Relaxed structures: monolayer TiS3 on VN(100)

The learned potential PET-MAD placed the sheet on the contact. DFT then relaxed the sheet and the contact's outer planes.

The sheet on a slab of the contact (N60S36Ti12V60), relaxed in r2SCAN+rVV10:
168
Lattice="6.8021 5.006 0 -6.8021 10.012 0 0 0 30.822" pbc="T T F"
N 1.701 1.252 7.041
N -1.134 1.669 7.041
N 5.102 3.755 7.041
N 2.267 4.172 7.041
N -0.567 4.589 7.041
N -3.401 5.006 7.041
N 2.834 7.092 7.041
N 0 7.509 7.041
N -2.834 7.926 7.041
N -5.668 8.343 7.041
N 0.567 10.429 7.041
N -2.267 10.846 7.041
V 0 0 7.3
V 3.401 2.503 7.3
V 0.567 2.92 7.3
V -2.267 3.337 7.3
V 3.968 5.423 7.3
V 1.134 5.84 7.3
V -1.701 6.257 7.3
V -4.535 6.675 7.3
V 1.7 8.761 7.3
V -1.134 9.178 7.3
V -3.968 9.595 7.3
V -0.567 12.098 7.3
V 1.701 1.252 9.141
V -1.134 1.669 9.141
V 5.102 3.754 9.141
V 2.267 4.172 9.141
V -0.567 4.589 9.141
V -3.401 5.006 9.141
V 2.834 7.092 9.141
V 0 7.509 9.141
V -2.834 7.926 9.141
V -5.668 8.343 9.141
V 0.567 10.429 9.141
V -2.267 10.846 9.141
N 0 0 9.201
N 3.401 2.503 9.201
N 0.567 2.92 9.201
N -2.267 3.337 9.201
N 3.968 5.423 9.201
N 1.134 5.84 9.201
N -1.701 6.257 9.201
N -4.535 6.675 9.201
N 1.7 8.761 9.201
N -1.134 9.178 9.201
N -3.968 9.595 9.201
N -0.567 12.098 9.201
N 1.701 1.252 11.2
N -1.134 1.669 11.2
N 5.102 3.754 11.2
N 2.267 4.172 11.2
N -0.567 4.589 11.2
N -3.401 5.006 11.2
N 2.834 7.092 11.2
N 0 7.509 11.2
N -2.834 7.926 11.2
N -5.668 8.343 11.2
N 0.567 10.429 11.2
N -2.267 10.846 11.2
V 0 0 11.255
V 3.401 2.503 11.255
V 0.567 2.92 11.255
V -2.267 3.337 11.255
V 3.968 5.423 11.255
V 1.134 5.84 11.255
V -1.701 6.257 11.255
V -4.535 6.675 11.255
V 1.7 8.761 11.255
V -1.134 9.178 11.255
V -3.968 9.595 11.255
V -0.567 12.098 11.255
N 0 0 13.247
N 3.401 2.503 13.247
N 0.567 2.92 13.247
N -2.267 3.337 13.247
N 3.968 5.423 13.247
N 1.134 5.84 13.247
N -1.701 6.257 13.247
N -4.535 6.675 13.247
N 1.7 8.761 13.247
N -1.134 9.178 13.247
N -3.968 9.595 13.247
N -0.567 12.098 13.247
V 1.7 1.252 13.263
V -1.134 1.669 13.263
V 5.102 3.755 13.263
V 2.267 4.172 13.263
V -0.567 4.589 13.263
V -3.401 5.006 13.263
V 2.834 7.092 13.263
V 0 7.509 13.263
V -2.834 7.926 13.263
V -5.668 8.343 13.263
V 0.567 10.429 13.263
V -2.267 10.846 13.263
V -1.263 9.193 15.119
V -3.792 9.576 15.114
V -6.673 9.94 15.137
V -0.505 12.229 15.11
V 3.209 2.425 15.201
V 0.548 3.031 15.177
V 4.198 5.582 15.176
V 1.103 5.663 15.181
V -1.593 6.38 15.178
V 4.342 8.333 15.174
V 1.718 8.658 15.153
V 2.023 11.502 15.179
N -1.061 1.722 15.298
N 5.2 3.866 15.291
N 2.285 4.132 15.333
N -0.639 4.616 15.335
N 2.819 7.007 15.327
N -0.009 7.492 15.292
N -2.824 7.889 15.295
N -5.58 8.313 15.333
N 3.295 9.984 15.324
N 0.452 10.354 15.286
N -2.266 10.912 15.31
N -5.086 11.238 15.306
S -2.856 12.887 17.685
S 0.816 2.957 17.924
S 1.094 6.072 17.928
S -2.159 6.155 17.918
S 4.374 8.021 17.943
S 1.4 11.172 17.881
S 4.418 5.961 17.968
S 1.066 8.127 18.015
S 1.023 0.93 18.113
S -2.397 8.175 18.156
S -2.155 11.065 18.288
S 0.791 13.083 18.282
Ti -0.728 1.995 19.542
Ti 2.734 7.031 19.516
Ti 2.67 1.995 19.568
Ti -4.001 7.1 19.615
Ti -0.618 7.09 19.551
Ti -0.616 12.04 19.873
S -0.671 4.537 20.392
S 2.725 4.511 20.405
S 2.752 9.562 20.428
S 6.093 4.515 20.482
S -4.072 9.551 20.507
S -0.631 9.559 20.495
S 0.983 2.036 21.321
S -2.31 7.034 21.345
S 1.061 7.03 21.308
S 4.409 7.036 21.305
S 1.131 12.008 21.446
S -2.436 12.085 21.408
Ti -2.346 4.529 22.201
Ti 1.018 4.532 22.186
Ti 4.384 4.545 22.251
Ti -5.788 9.548 22.27
Ti -2.35 9.548 22.274
Ti 1.088 9.522 22.263
S -0.674 3.512 23.697
S 2.677 3.528 23.733
S -0.645 5.548 23.699
S 2.704 5.564 23.717
S 6.118 5.565 23.749
S 2.765 8.497 23.728
S -4.087 8.531 23.763
S -0.659 8.515 23.757
S -0.619 10.55 23.766
S 2.798 10.532 23.756
S -4.053 10.565 23.767
S -0.712 13.541 23.758
